Relaxed structures from a DFT study of a Si dangling bond (backed by two O and one Si) near the interface of SiO2 on Si(111)

They can include metastable forms and reference structures, such as a clean host or a free molecule. Learned potentials proposed many of the starting structures, and made any amorphous part.

A periodic cell (H5O85Si182, charge -1), relaxed in r2SCAN:
272
Lattice="11.5491 0 0 0 13.3358 0 -0.2515 0.7446 30.4363" pbc="T T T"
Si 7.596 0.205 0.64
Si 9.529 3.629 0.556
Si 11.424 0.288 0.682
Si 1.943 3.457 0.729
Si 0.021 6.905 0.728
Si 3.741 6.937 0.73
Si 1.839 10.282 0.708
Si 5.595 10.34 0.684
Si 9.575 10.266 0.662
Si 3.768 0.396 0.77
Si 5.659 3.605 0.806
Si 7.605 6.858 0.839
Si 7.578 9.173 1.34
Si 7.631 2.467 1.384
Si 11.446 2.513 1.431
Si 1.834 12.528 1.422
Si 1.885 5.722 1.483
Si 9.598 5.812 1.478
Si 11.479 9.143 1.48
Si 3.739 9.159 1.51
Si 5.659 12.53 1.5
Si 9.528 12.478 1.469
Si 5.647 5.822 1.573
Si 3.805 2.506 1.744
Si 7.605 9.165 3.745
Si 7.632 2.477 3.777
Si 11.459 2.5 3.812
Si 1.861 5.78 3.847
Si 9.575 5.81 3.835
Si 11.465 9.148 3.833
Si 1.833 12.506 3.799
Si 9.534 12.486 3.824
Si 5.672 5.827 3.906
Si 3.761 9.159 3.856
Si 5.677 12.505 3.854
Si 3.779 2.494 4.035
Si 9.542 1.375 4.605
Si 7.629 4.702 4.595
Si 11.477 4.701 4.646
Si 1.838 8.022 4.609
Si 9.522 8.048 4.591
Si 5.699 8.065 4.625
Si 3.744 11.391 4.624
Si 7.607 11.369 4.597
Si 11.464 11.38 4.602
Si 1.812 1.369 4.654
Si 5.73 1.373 4.671
Si 3.767 4.725 4.725
Si 1.822 1.366 7.013
Si 5.718 1.369 7.016
Si 9.543 1.375 6.97
Si 7.63 4.712 6.958
Si 11.476 4.708 6.995
Si 1.844 8.033 6.965
Si 9.535 8.047 6.965
Si 5.702 8.06 6.983
Si 3.754 11.386 6.983
Si 7.618 11.369 6.961
Si 11.461 11.377 6.963
Si 3.771 4.72 7.052
Si 7.633 0.245 7.772
Si 3.768 0.269 7.785
Si 11.446 0.251 7.786
Si 1.839 3.593 7.792
Si 5.716 3.601 7.767
Si 9.543 3.598 7.754
Si 3.773 6.949 7.779
Si 7.615 6.933 7.769
Si 11.467 6.938 7.759
Si 1.826 10.256 7.75
Si 5.685 10.281 7.763
Si 9.541 10.266 7.764
Si 11.449 0.249 10.147
Si 1.848 3.598 10.14
Si 5.728 3.6 10.113
Si 9.549 3.604 10.105
Si -0.064 6.939 10.121
Si 3.778 6.937 10.128
Si 7.621 6.937 10.137
Si 1.824 10.247 10.107
Si 5.693 10.274 10.117
Si 9.549 10.268 10.132
Si 7.629 13.579 10.126
Si 3.775 0.268 10.153
Si 3.797 2.515 10.896
Si 7.643 2.466 10.891
Si 11.456 2.485 10.894
Si 1.859 5.82 10.924
Si 5.691 5.811 10.918
Si 9.561 5.831 10.89
Si 3.76 9.162 10.883
Si 7.618 9.172 10.906
Si 1.835 12.462 10.89
Si 5.702 12.484 10.938
Si 11.456 9.145 10.951
Si 9.525 12.477 10.967
Si -0.084 2.488 13.239
Si 3.814 2.54 13.246
Si 7.663 2.463 13.24
Si 9.588 5.834 13.236
Si 3.757 9.157 13.225
Si 1.83 12.445 13.238
Si 1.879 5.816 13.29
Si 5.69 5.801 13.28
Si -0.1 9.126 13.33
Si 7.633 9.169 13.263
Si 5.707 12.485 13.307
Si 9.506 12.482 13.344
Si 1.882 1.371 13.856
Si 7.669 4.698 13.939
Si 5.718 1.403 14.029
Si -0.053 4.703 14.044
Si 5.692 8.051 13.954
Si 3.767 11.359 14.034
Si 9.572 1.383 14.12
Si 1.866 8.033 14.075
Si 9.498 8.018 14.121
Si -0.116 11.365 14.077
Si 3.774 4.726 14.197
Si 7.589 11.35 14.191
Si 1.928 1.363 16.142
Si 7.707 4.665 16.252
Si 5.679 8.04 16.272
Si 5.72 1.416 16.375
Si -0.013 4.735 16.389
Si 1.866 8.025 16.425
Si 3.739 11.343 16.385
Si 11.383 11.359 16.437
Si 9.61 1.411 16.514
Si 9.48 7.946 16.498
Si 3.776 4.735 16.646
Si 7.554 11.331 16.617
Si 3.798 13.588 17.035
Si 7.454 6.806 17.144
Si 1.769 10.265 17.117
Si 0.071 13.62 17.074
Si 1.811 3.472 17.175
Si 5.814 3.649 17.161
Si 9.63 3.681 17.247
Si -0.06 6.94 17.194
Si 7.615 13.645 17.178
Si 3.838 7.047 17.326
Si 5.562 10.155 17.284
Si 9.495 10.153 17.301
H 3.756 13.621 18.515
O 1.535 2.982 18.746
O 6.931 6.488 18.705
O 0.534 13.782 18.663
O 7.44 0.533 18.809
O 6.18 3.882 18.767
O 1.668 10.31 18.751
O 9.735 3.885 18.891
O 4.166 7.44 18.923
O 5.264 9.855 18.905
O 9.562 9.932 18.951
Si 0.349 6.708 19.548
Si 1.198 1.625 19.558
Si 6.597 5.189 19.644
Si 4.556 8.724 19.863
O 10.345 6.244 20.067
O 0.62 8.271 20.127
O 7.99 11.661 20.078
Si 9.563 4.829 20.215
Si 1.629 9.538 20.166
Si 8.042 13.268 20.164
O 2.538 1.075 20.28
Si 8.923 10.371 20.365
O 9.55 13.782 20.377
O 7.964 4.943 20.465
O 3.166 9.191 20.542
O 0.138 1.909 20.741
O 5.335 5.386 20.659
O 5.554 8.481 21.144
O 8.011 9.239 21.065
O 1.144 10.631 21.255
O 10.069 10.737 21.422
O 7.203 13.764 21.42
Si 10.658 0.888 21.458
O 4.775 1.391 21.543
O 10.124 4.128 21.545
Si 3.176 1.457 21.702
Si 6.728 9.163 22.049
Si -0.099 11.286 22.022
O -0.114 12.9 21.95
O 2.725 2.953 22.144
Si 5.203 5.52 22.263
Si 6.036 0.874 22.396
O 1.401 6.786 22.575
O 6.316 10.636 22.592
O 10.047 1.76 22.689
O 6.649 6.101 22.674
O 3.954 6.449 22.752
Si 10.444 3.333 22.891
H 0.584 7.154 22.918
O 2.667 13.768 22.86
O 5.127 4.108 23.054
O 0.436 3.446 23.275
O 5.568 12.989 23.32
O 6.618 2.011 23.37
Si 2.004 3.389 23.534
O 7.108 8.417 23.461
Si 2.567 6.336 23.604
O -0.01 10.844 23.565
Si 6.042 11.566 23.879
Si 7.029 6.898 24.008
Si 5.995 3.278 24.128
O 9.697 3.999 24.15
O 2.484 4.804 24.087
Si 2.28 0.703 24.416
O 8.428 6.332 24.63
O 2.359 2.292 24.671
O 0.757 13.602 24.678
O 7.216 4.069 24.8
O 4.826 11.038 24.798
O 7.339 11.746 24.848
O 2.3 10.871 24.938
H 9.865 13.067 24.862
O 5.796 6.62 25.05
O 2.383 7.155 25.003
Si 0.716 10.582 24.968
Si 8.64 4.766 25.064
O 5.024 2.846 25.345
O 0.576 9.021 25.306
O 3.311 13.238 25.37
Si 3.549 11.649 25.579
Si 11.109 13.06 25.625
Si 1.479 7.938 26.089
O 0.024 11.555 26.061
Si 7.544 11.979 26.44
O 9.072 4.667 26.621
Si 5.733 6.262 26.633
O 7.525 13.548 26.823
Si 5.079 3.245 26.911
O 8.947 11.299 26.887
O 10.928 13.982 26.93
O 5.792 4.698 27.026
O 0.358 7.126 26.961
O 7.046 7.017 27.155
O 2.483 8.6 27.178
O 3.761 11.421 27.17
O 4.366 6.795 27.275
O 6.37 11.26 27.257
O 3.617 3.312 27.572
O 5.901 2.115 27.711
O 8.467 2.424 27.813
O 10.92 3.164 27.797
O 10.637 9.374 27.79
Si 7.294 1.349 27.95
O 1.548 1.769 27.913
Si 9.405 3.722 27.893
Si -0.053 1.666 28.031
Si 3.766 8.084 28.021
O 4.909 9.22 28.037
Si 5.024 10.829 27.999
O 9.477 7.051 28.089
Si 10.917 7.786 28.071
Si 9.315 10.274 28.081
O 8.073 9.236 28.238
Si 7.976 7.624 28.29
Si 2.675 2.633 28.683
O 9.21 4.451 29.33
O 7.303 0.719 29.436
O 11.06 1.083 29.473
O 0.02 7.614 29.531
O 3.365 7.686 29.522
O 9.468 11.111 29.45
O 5.067 11.364 29.512
O 3.506 1.578 29.604
O 1.974 3.814 29.567
O 7.276 7.22 29.671
H 1.601 10.979 29.651
H 5.24 4.37 29.76

A periodic cell (H5O85Si182, charge +1), relaxed in r2SCAN:
272
Lattice="11.5491 0 0 0 13.3358 0 -0.2515 0.7446 30.4363" pbc="T T T"
Si 7.612 0.197 0.639
Si 9.536 3.621 0.557
Si 11.435 0.28 0.682
Si 1.958 3.448 0.719
Si 0.026 6.892 0.725
Si 3.746 6.929 0.726
Si 1.85 10.272 0.707
Si 5.603 10.325 0.686
Si 9.583 10.256 0.665
Si 3.779 0.386 0.762
Si 5.671 3.595 0.804
Si 7.609 6.847 0.84
Si 7.587 9.162 1.341
Si 7.641 2.458 1.385
Si 11.458 2.506 1.423
Si 1.847 12.518 1.419
Si 1.892 5.711 1.477
Si 9.603 5.803 1.477
Si 3.747 9.148 1.512
Si 11.489 9.132 1.475
Si 5.67 12.519 1.491
Si 9.54 12.468 1.469
Si 5.651 5.812 1.569
Si 3.817 2.495 1.737
Si 7.615 9.155 3.745
Si 7.643 2.469 3.777
Si 11.472 2.492 3.805
Si 1.871 5.77 3.842
Si 9.583 5.801 3.833
Si 11.476 9.139 3.829
Si 1.847 12.497 3.797
Si 5.689 12.496 3.847
Si 9.546 12.477 3.824
Si 5.68 5.817 3.903
Si 3.771 9.149 3.858
Si 3.79 2.484 4.029
Si 1.823 1.361 4.649
Si 9.554 1.367 4.6
Si 7.637 4.694 4.591
Si 11.486 4.692 4.64
Si 1.847 8.012 4.604
Si 9.533 8.04 4.587
Si 5.709 8.055 4.623
Si 3.758 11.382 4.622
Si 7.617 11.361 4.594
Si 11.477 11.37 4.599
Si 5.74 1.364 4.666
Si 3.775 4.715 4.72
Si 1.834 1.358 7.01
Si 5.728 1.361 7.012
Si 9.554 1.367 6.965
Si 3.78 4.71 7.049
Si 7.64 4.704 6.955
Si 11.486 4.7 6.99
Si 1.855 8.026 6.96
Si 9.546 8.04 6.962
Si 5.713 8.051 6.981
Si 3.77 11.378 6.986
Si 7.63 11.361 6.96
Si 11.475 11.371 6.961
Si 9.552 3.59 7.748
Si 1.839 10.249 7.746
Si 7.643 0.239 7.769
Si 11.456 0.245 7.785
Si 3.779 0.262 7.785
Si 1.847 3.586 7.789
Si 5.726 3.593 7.764
Si 3.782 6.941 7.774
Si 7.626 6.926 7.766
Si 11.477 6.931 7.753
Si 5.701 10.271 7.768
Si 9.553 10.26 7.761
Si 1.854 3.591 10.138
Si 5.735 3.594 10.11
Si 9.556 3.596 10.098
Si -0.056 6.934 10.116
Si 3.786 6.933 10.122
Si 7.628 6.932 10.135
Si 1.837 10.245 10.103
Si 5.707 10.271 10.128
Si 9.559 10.268 10.132
Si 7.636 13.576 10.123
Si 11.455 13.582 10.148
Si 3.782 0.263 10.155
Si -0.087 2.483 10.896
Si 3.803 2.513 10.895
Si 7.65 2.463 10.89
Si 1.867 5.816 10.915
Si 5.696 5.806 10.913
Si 9.568 5.823 10.876
Si -0.082 9.142 10.94
Si 3.769 9.156 10.883
Si 7.635 9.164 10.915
Si 1.84 12.46 10.89
Si 5.712 12.483 10.941
Si 9.53 12.478 10.969
Si -0.079 2.482 13.245
Si 3.821 2.539 13.243
Si 7.667 2.459 13.24
Si 9.584 5.823 13.223
Si 3.77 9.16 13.226
Si 1.834 12.446 13.238
Si 1.89 5.817 13.281
Si 5.693 5.797 13.275
Si -0.089 9.141 13.319
Si 7.635 9.178 13.281
Si 5.714 12.486 13.311
Si 9.505 12.489 13.348
Si 1.891 1.371 13.86
Si 7.667 4.693 13.937
Si 5.72 1.403 14.032
Si -0.048 4.71 14.024
Si 5.698 8.044 13.959
Si 3.77 11.363 14.037
Si 9.572 1.39 14.137
Si 1.871 8.039 14.056
Si 9.515 8.011 14.092
Si 11.43 11.375 14.082
Si 3.777 4.725 14.194
Si 7.596 11.357 14.214
Si 1.929 1.34 16.146
Si 7.691 4.658 16.252
Si 5.693 8.054 16.278
Si 5.716 1.413 16.375
Si -0.016 4.671 16.381
Si 1.928 8.074 16.42
Si 3.753 11.358 16.386
Si 11.371 11.371 16.445
Si 9.6 1.409 16.537
Si 9.436 7.962 16.483
Si 3.782 4.731 16.647
Si 7.554 11.336 16.649
Si -0.032 6.94 17.047
Si 1.774 10.309 17.112
Si 0.064 13.63 17.097
Si 3.803 13.593 17.06
Si 1.833 3.444 17.181
Si 5.81 3.636 17.179
Si 7.438 6.782 17.164
Si 7.6 13.653 17.208
Si 9.606 3.684 17.255
Si 3.869 7.043 17.336
Si 5.558 10.162 17.304
Si 9.498 10.15 17.328
H 3.759 13.62 18.54
O 0.536 0.465 18.678
O 6.945 6.473 18.734
O 7.396 0.553 18.831
O 1.523 3.011 18.761
O 6.177 3.873 18.783
O 1.637 10.336 18.753
O 9.763 3.976 18.892
O 4.142 7.435 18.942
O 5.23 9.856 18.916
O 9.586 9.8 18.977
Si 11.314 7.233 19.326
Si 1.196 1.643 19.579
Si 6.572 5.177 19.669
Si 4.544 8.723 19.882
O 8.075 11.662 19.971
O 10.234 6.345 20.091
O 0.583 8.33 20.142
Si 9.522 4.831 20.244
Si 1.64 9.635 20.187
Si 8.033 13.266 20.165
O 2.536 1.094 20.287
O 9.514 0.519 20.375
Si 8.929 10.356 20.367
O 7.94 4.915 20.503
O 3.132 9.178 20.547
O 0.124 1.937 20.744
O 5.317 5.388 20.673
O 7.984 9.259 21.072
O 5.533 8.5 21.16
O 1.136 10.695 21.27
O 10.086 10.712 21.411
O 7.177 13.631 21.448
Si 10.622 0.94 21.466
O 4.782 1.353 21.535
O 10.214 4.237 21.544
Si 3.187 1.449 21.716
O 11.362 12.933 21.966
Si 6.705 9.191 22.073
Si -0.126 11.325 22.057
O 2.758 2.951 22.159
Si 5.2 5.53 22.286
Si 6.035 0.847 22.41
O 1.384 6.696 22.534
O 6.298 10.671 22.585
O 10.01 1.849 22.666
O 6.642 6.141 22.669
O 3.937 6.452 22.742
Si 10.477 3.397 22.901
H 0.536 6.958 22.9
O 2.655 13.759 22.859
O 5.146 4.118 23.068
O 6.649 2.026 23.309
O 0.471 3.44 23.268
O 5.551 13.012 23.385
O 7.085 8.446 23.477
Si 2.038 3.378 23.556
Si 2.556 6.316 23.602
O -0.023 10.859 23.579
Si 6.029 11.573 23.905
Si 7.011 6.922 24.023
Si 6.031 3.268 24.119
O 9.746 4.108 24.132
O 2.514 4.792 24.112
Si 2.277 0.687 24.426
O 8.412 6.366 24.643
O 2.379 2.275 24.683
O 0.745 13.606 24.671
O 7.26 4.063 24.768
O 4.812 11.015 24.802
O 2.288 10.857 24.939
O 7.338 11.731 24.854
H 9.859 13.069 24.867
O 5.775 6.619 25.047
O 2.334 7.167 24.966
Si 0.703 10.585 24.991
Si 8.653 4.802 25.072
O 5.073 2.807 25.333
O 0.543 9.026 25.315
O 3.3 13.216 25.375
Si 3.538 11.628 25.591
Si 11.101 13.071 25.635
Si 1.452 7.935 26.084
O 0.021 11.569 26.075
Si 7.544 11.97 26.449
O 9.084 4.676 26.621
Si 5.718 6.252 26.634
O 7.532 13.54 26.823
O 10.922 0.665 26.929
Si 5.095 3.223 26.901
O 8.946 11.288 26.891
O 5.797 4.684 26.996
O 0.338 7.114 26.952
O 7.026 7.015 27.155
O 2.473 8.582 27.164
O 3.752 11.401 27.179
O 4.345 6.769 27.273
O 6.361 11.255 27.256
O 3.628 3.29 27.548
O 5.913 2.107 27.719
O 8.477 2.425 27.791
O 10.929 3.174 27.808
O 10.631 9.361 27.796
Si 7.31 1.344 27.948
O 1.553 1.767 27.909
Si 9.411 3.724 27.894
Si -0.047 1.673 28.036
Si 3.755 8.069 28.013
O 4.906 9.198 28.015
Si 5.022 10.807 27.999
O 9.461 7.042 28.086
Si 10.903 7.771 28.071
Si 9.31 10.263 28.087
O 8.064 9.231 28.244
Si 7.962 7.618 28.29
Si 2.689 2.624 28.672
O 9.203 4.444 29.333
O 7.332 0.719 29.436
O 11.069 1.08 29.475
O 0.014 7.591 29.527
O 3.359 7.688 29.519
O 9.467 11.103 29.454
O 5.07 11.331 29.515
O 3.516 1.569 29.597
O 1.998 3.811 29.559
O 7.268 7.211 29.673
H 1.616 10.968 29.651
H 5.256 4.358 29.758

A periodic cell (H5O85Si182, charge +1), relaxed in r2SCAN:
272
Lattice="11.5491 0 0 0 13.3358 0 -0.2515 0.7446 30.4363" pbc="T T T"
Si 9.54 3.625 0.54
Si 7.614 0.198 0.63
Si 11.435 0.282 0.677
Si 3.786 0.389 0.744
Si 1.977 3.45 0.684
Si 0.031 6.888 0.724
Si 3.751 6.941 0.73
Si 1.853 10.275 0.71
Si 5.609 10.316 0.704
Si 9.581 10.251 0.669
Si 5.677 3.6 0.796
Si 7.615 6.849 0.846
Si 7.647 2.461 1.377
Si 11.471 2.514 1.4
Si 7.59 9.16 1.359
Si 1.85 12.525 1.409
Si 1.901 5.71 1.469
Si 9.608 5.803 1.478
Si 11.492 9.132 1.474
Si 3.745 9.154 1.528
Si 5.673 12.521 1.483
Si 9.54 12.468 1.463
Si 5.654 5.816 1.57
Si 3.823 2.497 1.724
Si 7.641 2.477 3.772
Si 11.473 2.504 3.79
Si 1.87 5.777 3.837
Si 9.581 5.808 3.836
Si 11.473 9.147 3.829
Si 7.612 9.161 3.758
Si 1.843 12.509 3.791
Si 5.686 12.507 3.842
Si 9.542 12.485 3.818
Si 5.676 5.825 3.904
Si 3.766 9.159 3.87
Si 3.786 2.493 4.02
Si 1.819 1.372 4.648
Si 9.554 1.377 4.591
Si 7.634 4.702 4.592
Si 11.485 4.7 4.638
Si 1.841 8.019 4.606
Si 9.531 8.048 4.593
Si 5.703 8.062 4.629
Si 3.752 11.397 4.62
Si 7.612 11.372 4.595
Si 11.473 11.383 4.597
Si 5.736 1.374 4.663
Si 3.771 4.721 4.722
Si 1.826 1.375 7.014
Si 5.72 1.375 7.013
Si 9.548 1.381 6.959
Si 7.631 4.716 6.956
Si 11.479 4.713 6.991
Si 1.845 8.039 6.962
Si 5.702 8.064 6.987
Si 9.539 8.055 6.969
Si 3.758 11.398 6.982
Si 7.619 11.377 6.961
Si 11.465 11.391 6.962
Si 3.771 4.722 7.053
Si 9.545 3.602 7.747
Si 1.829 10.266 7.742
Si 3.77 0.279 7.793
Si 7.636 0.256 7.769
Si 11.447 0.265 7.794
Si 1.837 3.601 7.8
Si 5.717 3.607 7.77
Si 7.617 6.939 7.768
Si 11.469 6.944 7.757
Si 3.77 6.955 7.777
Si 5.686 10.289 7.762
Si 9.544 10.28 7.764
Si 7.626 0.262 10.126
Si 5.722 3.613 10.118
Si 9.543 3.61 10.098
Si 7.614 6.949 10.136
Si -0.067 6.951 10.119
Si 3.77 6.953 10.126
Si 1.822 10.268 10.099
Si 5.681 10.295 10.12
Si 9.543 10.294 10.137
Si 3.77 0.284 10.168
Si 11.441 0.275 10.163
Si 1.839 3.612 10.154
Si 3.79 2.534 10.909
Si 7.638 2.482 10.899
Si 11.445 2.512 10.925
Si 1.854 5.839 10.93
Si 5.68 5.827 10.917
Si 9.557 5.836 10.873
Si 3.748 9.177 10.886
Si 7.607 9.19 10.893
Si 11.454 9.165 10.933
Si 1.824 12.48 10.899
Si 5.705 12.502 10.949
Si 9.517 12.504 10.985
Si 9.574 5.835 13.216
Si 3.738 9.184 13.231
Si 7.593 9.203 13.248
Si -0.101 2.528 13.283
Si 7.652 2.482 13.251
Si 3.805 2.563 13.26
Si 1.874 5.848 13.299
Si 5.671 5.822 13.279
Si -0.108 9.161 13.31
Si 1.816 12.472 13.251
Si 5.707 12.51 13.326
Si 9.491 12.526 13.373
Si 1.867 1.4 13.87
Si 7.648 4.72 13.932
Si 5.707 1.428 14.048
Si 9.473 8.041 14.015
Si 5.666 8.071 13.961
Si 3.759 11.39 14.035
Si -0.056 4.761 14.081
Si 1.844 8.066 14.084
Si 11.408 11.388 14.088
Si 9.552 1.429 14.186
Si 3.761 4.751 14.213
Si 7.593 11.361 14.222
Si 1.891 1.379 16.152
Si 7.669 4.689 16.243
Si 5.629 8.081 16.282
Si 5.704 1.435 16.394
Si 9.388 7.934 16.369
Si 3.75 11.408 16.379
Si -0.019 4.788 16.454
Si 1.855 8.11 16.454
Si 11.373 11.389 16.463
Si 9.569 1.478 16.606
Si 3.766 4.756 16.669
Si 7.549 11.322 16.68
Si 7.381 6.811 17.136
Si 1.792 10.354 17.126
Si 3.774 13.637 17.065
Si 0.025 13.66 17.111
Si 1.807 3.482 17.204
Si 5.805 3.664 17.194
Si -0.133 7.073 17.164
Si 7.582 13.646 17.223
Si 9.6 3.799 17.293
Si 9.511 10.079 17.253
Si 5.526 10.184 17.318
Si 3.807 7.076 17.359
H 3.734 13.65 18.544
O 0.52 0.459 18.685
O 6.936 6.507 18.72
O 1.547 2.995 18.775
O 6.199 3.902 18.792
O 1.677 10.445 18.762
O 9.764 4.237 18.892
O 5.19 9.897 18.931
O 7.328 13.752 18.855
O 4.109 7.479 18.956
O 9.72 9.378 19.095
Si 10.839 7.857 19.308
Si 1.19 1.633 19.585
Si 6.573 5.218 19.674
O 8.326 11.557 19.837
Si 4.493 8.766 19.899
O 9.988 6.698 20.073
Si 8.059 13.149 20.144
Si 9.507 5.108 20.24
O 0.467 8.558 20.181
Si 1.611 9.755 20.208
O 2.503 1.044 20.306
O 9.456 0.572 20.359
Si 9.021 10.227 20.424
O 7.924 4.992 20.538
O 3.087 9.227 20.57
O 0.099 1.954 20.724
O 5.306 5.427 20.662
O 7.977 9.252 21.137
O 5.503 8.542 21.166
O 1.191 10.901 21.26
O 10.173 10.631 21.438
O 7.161 13.367 21.444
Si 10.551 1.023 21.456
O 4.795 1.223 21.476
O 10.291 4.502 21.5
Si 3.208 1.387 21.711
O 11.21 12.994 22.03
Si 6.661 9.206 22.107
Si -0.103 11.398 22.085
O 2.832 2.903 22.153
Si 5.204 5.545 22.277
Si 6.061 0.763 22.361
O 1.404 6.7 22.506
O 9.934 2.039 22.564
O 6.272 10.696 22.596
O 6.632 6.181 22.671
O 3.945 6.46 22.747
Si 10.506 3.558 22.805
H 0.526 6.907 22.832
O 2.667 13.725 22.876
O 5.186 4.119 23.035
O 6.69 2.013 23.153
O 0.506 3.451 23.151
Si 2.058 3.368 23.51
O 7.027 8.476 23.519
O 5.571 13.037 23.453
Si 2.553 6.311 23.585
O 0.021 10.896 23.591
Si 6.03 11.579 23.937
Si 6.093 3.23 24.032
Si 6.976 6.941 24.042
O 9.84 4.26 24.084
O 2.53 4.779 24.077
Si 2.276 0.685 24.435
O 2.356 2.278 24.664
O 7.34 4.007 24.676
O 8.374 6.391 24.665
O 0.746 13.599 24.676
O 4.818 11.027 24.837
O 7.356 11.703 24.865
H 9.863 13.059 24.867
Si 8.681 4.824 25.036
O 2.324 7.143 24.96
Si 0.719 10.591 25.011
O 2.303 10.859 24.976
O 5.744 6.62 25.059
O 5.149 2.739 25.254
O 0.552 9.029 25.316
O 3.295 13.229 25.404
Si 3.544 11.643 25.624
Si 11.102 13.067 25.641
Si 1.454 7.923 26.077
O 0.026 11.569 26.094
Si 7.566 11.958 26.457
O 9.092 4.662 26.589
Si 5.707 6.217 26.637
Si 5.108 3.167 26.824
O 7.576 13.53 26.815
O 10.915 0.672 26.925
O 5.793 4.636 26.924
O 0.34 7.106 26.947
O 8.964 11.27 26.892
O 7.024 6.953 27.172
O 2.486 8.561 27.152
O 3.765 11.415 27.21
O 4.348 6.728 27.314
O 6.377 11.268 27.276
O 3.636 3.229 27.469
O 5.917 2.068 27.674
O 8.475 2.432 27.787
O 10.931 3.177 27.808
O 10.637 9.346 27.805
Si 7.324 1.334 27.934
O 1.549 1.758 27.911
Si 9.412 3.729 27.878
Si -0.05 1.675 28.035
Si 3.767 8.058 28.008
O 4.923 9.183 27.969
Si 5.038 10.793 28.004
O 9.465 7.024 28.08
Si 10.906 7.755 28.071
Si 9.31 10.239 28.086
O 8.061 9.205 28.207
Si 7.963 7.594 28.284
Si 2.71 2.615 28.638
O 9.199 4.454 29.316
O 7.333 0.72 29.426
O 11.059 1.078 29.47
O 2.045 3.822 29.523
O 0.016 7.572 29.527
O 3.369 7.726 29.525
O 9.447 11.074 29.457
O 5.082 11.285 29.528
O 3.535 1.57 29.577
H 5.263 4.366 29.749
O 7.277 7.216 29.68
H 1.626 10.964 29.654
